Relaxed structures: F-43m BN(110) on Fm-3m BaTe(100)

8 cells of BN(110) on 3 of BaTe(100), with [001] along [001]; the film is strained by +3.1% and −2.8% in the plane and +0.6% along its normal. The learned potential PET-MAD placed the film on the substrate, for up to three pairs of terminations. DFT then relaxed up to 6 Å on each side of the interface, with the rest of the substrate held and the rest of the film rigid, and the same atoms of each slab alone.

The interface (B88Ba18N88Te18), relaxed in r2SCAN+rVV10:
212
Lattice="4.9642 4.9642 0 -9.9285 4.9642 0 0 0 48" pbc="T T F"
Te 0.005 0.005 7.332
Te -4.959 4.969 7.332
Te 0.005 4.969 7.332
Ba -2.476 2.485 7.412
Ba -7.44 7.449 7.412
Ba -2.476 7.449 7.412
Ba 0.006 0.006 10.813
Te -2.478 2.489 10.834
Te 2.486 2.489 10.834
Ba -4.958 4.97 10.813
Ba 0.006 4.97 10.813
Te -2.478 7.453 10.834
Te 0 0 14.335
Ba -2.482 2.482 14.335
Ba 2.482 2.482 14.335
Te -4.964 4.964 14.335
Te 0 4.964 14.335
Ba -2.482 7.446 14.335
Ba 0 0 17.845
Te -2.482 2.482 17.845
Te 2.482 2.482 17.845
Ba -4.964 4.964 17.845
Ba 0 4.964 17.845
Te -2.482 7.446 17.845
Ba -2.544 2.413 21.339
Ba -2.552 7.386 21.338
Ba 2.399 2.4 21.443
Te -5.043 4.91 21.367
Te -0.055 4.886 21.368
Te 4.882 4.882 21.432
Te -2.577 2.334 24.737
Te -2.631 7.353 24.737
Ba -5 4.868 24.849
Ba -0.097 4.929 24.85
Ba 4.851 4.852 24.979
Te 2.287 2.289 25.145
B 1.626 1.629 27.673
N 0.147 2.036 27.674
N -6 3.295 27.695
N -1.673 3.932 27.696
N 2.682 4.552 27.687
N -7.895 5.115 27.673
N -3.566 5.746 27.691
N 0.777 6.367 27.692
N -5.379 7.65 27.687
B -4.633 2.801 27.909
B -0.307 3.409 27.918
B 4.05 4.054 27.943
B -6.522 4.661 27.917
B -2.169 5.298 27.909
B 2.201 5.939 27.857
B -3.992 7.171 27.859
B -0.473 1.394 28.927
N -2.023 1.718 28.948
N 2.327 2.33 28.913
B -2.342 3.248 28.933
B 2.007 3.86 28.917
B -8.536 4.495 28.925
B -4.212 5.105 28.939
B 0.136 5.721 28.94
B -6.072 6.976 28.918
B -1.717 7.59 28.933
N -3.875 3.564 28.958
N 0.467 4.184 28.953
N 4.818 4.82 28.963
N -5.749 5.437 28.951
N -1.405 6.056 28.957
N -3.247 7.908 28.95
B 1.7 1.702 30.237
N 0.147 2.014 30.255
B -4.513 2.935 30.275
N -6.06 3.254 30.26
B -0.164 3.555 30.275
N -1.716 3.873 30.259
B 4.176 4.182 30.277
N 2.627 4.492 30.254
B -6.377 4.806 30.274
N -7.919 5.114 30.255
B -2.032 5.42 30.275
N -3.581 5.731 30.261
B 2.315 6.041 30.265
N 0.764 6.351 30.261
B -3.892 7.282 30.265
N -5.441 7.598 30.255
B -0.473 1.392 31.536
N -2.023 1.704 31.536
N 2.321 2.325 31.536
B -2.335 3.254 31.536
N -3.885 3.566 31.536
B 2.009 3.874 31.536
N 0.459 4.186 31.536
B -8.54 4.495 31.536
N 4.803 4.807 31.536
B -4.197 5.115 31.536
N -5.746 5.427 31.536
B 0.147 5.736 31.536
N -1.403 6.048 31.536
B -6.058 6.977 31.536
B -1.714 7.598 31.536
N -3.264 7.909 31.536
B 1.699 1.703 32.82
N 0.149 2.014 32.82
B -4.507 2.944 32.82
N -6.056 3.255 32.82
B -0.163 3.564 32.82
N -1.713 3.876 32.82
B 4.181 4.185 32.82
N 2.631 4.496 32.82
B -6.368 4.805 32.82
N -7.918 5.117 32.82
B -2.025 5.426 32.82
N -3.574 5.737 32.82
B 2.319 6.046 32.82
N 0.769 6.358 32.82
B -3.886 7.287 32.82
N -5.436 7.599 32.82
B -0.473 1.392 34.103
N -2.023 1.704 34.104
N 2.321 2.325 34.104
B -2.335 3.254 34.103
N -3.885 3.566 34.104
B 2.009 3.874 34.103
N 0.459 4.186 34.104
B -8.54 4.495 34.103
N 4.803 4.807 34.104
B -4.197 5.115 34.103
N -5.746 5.427 34.104
B 0.147 5.736 34.103
N -1.403 6.048 34.104
B -6.058 6.977 34.103
B -1.714 7.598 34.103
N -3.264 7.909 34.104
B 1.699 1.703 35.387
N 0.149 2.014 35.387
B -4.507 2.944 35.387
N -6.056 3.255 35.387
B -0.163 3.564 35.387
N -1.713 3.876 35.387
B 4.181 4.185 35.387
N 2.631 4.496 35.387
B -6.368 4.805 35.387
N -7.918 5.117 35.387
B -2.025 5.426 35.387
N -3.574 5.737 35.387
B 2.319 6.046 35.387
N 0.769 6.358 35.387
B -3.886 7.287 35.387
N -5.436 7.599 35.387
B -0.473 1.392 36.671
N -2.023 1.704 36.671
N 2.321 2.325 36.671
B -2.335 3.254 36.671
N -3.885 3.566 36.671
B 2.009 3.874 36.671
N 0.459 4.186 36.671
B -8.54 4.495 36.671
N 4.803 4.807 36.671
B -4.197 5.115 36.671
N -5.746 5.427 36.671
B 0.147 5.736 36.671
N -1.403 6.048 36.671
B -6.058 6.977 36.671
B -1.714 7.598 36.671
N -3.264 7.909 36.671
B 1.696 1.7 37.931
N 0.147 2.013 37.949
B -4.509 2.941 37.931
N -6.058 3.254 37.949
B -0.165 3.562 37.931
N -1.714 3.875 37.949
B 4.178 4.182 37.931
N 2.629 4.495 37.949
B -6.371 4.803 37.931
N -7.92 5.116 37.949
B -2.027 5.423 37.931
N -3.576 5.736 37.949
B 2.317 6.044 37.931
N 0.768 6.357 37.949
B -3.888 7.285 37.931
N -5.438 7.598 37.949
B -0.475 1.391 39.276
N -2.012 1.716 39.256
N 2.331 2.336 39.256
B -2.337 3.253 39.276
N -3.874 3.577 39.256
B 2.007 3.874 39.276
N 0.47 4.198 39.256
B -8.542 4.494 39.276
N 4.813 4.818 39.256
B -4.199 5.115 39.276
N -5.736 5.439 39.256
B 0.145 5.735 39.276
N -1.392 6.059 39.256
B -6.06 6.976 39.276
B -1.716 7.597 39.276
N -3.253 7.921 39.256
B 1.563 1.569 40.302
B -4.643 2.81 40.302
B -0.299 3.43 40.302
B 4.045 4.051 40.302
B -6.504 4.671 40.302
B -2.161 5.292 40.302
B 2.183 5.912 40.302
B -4.022 7.153 40.302
N 0.186 2.053 40.521
N -6.019 3.294 40.521
N -1.675 3.915 40.521
N 2.668 4.535 40.521
N -7.881 5.156 40.521
N -3.537 5.776 40.521
N 0.807 6.397 40.521
N -5.399 7.638 40.521
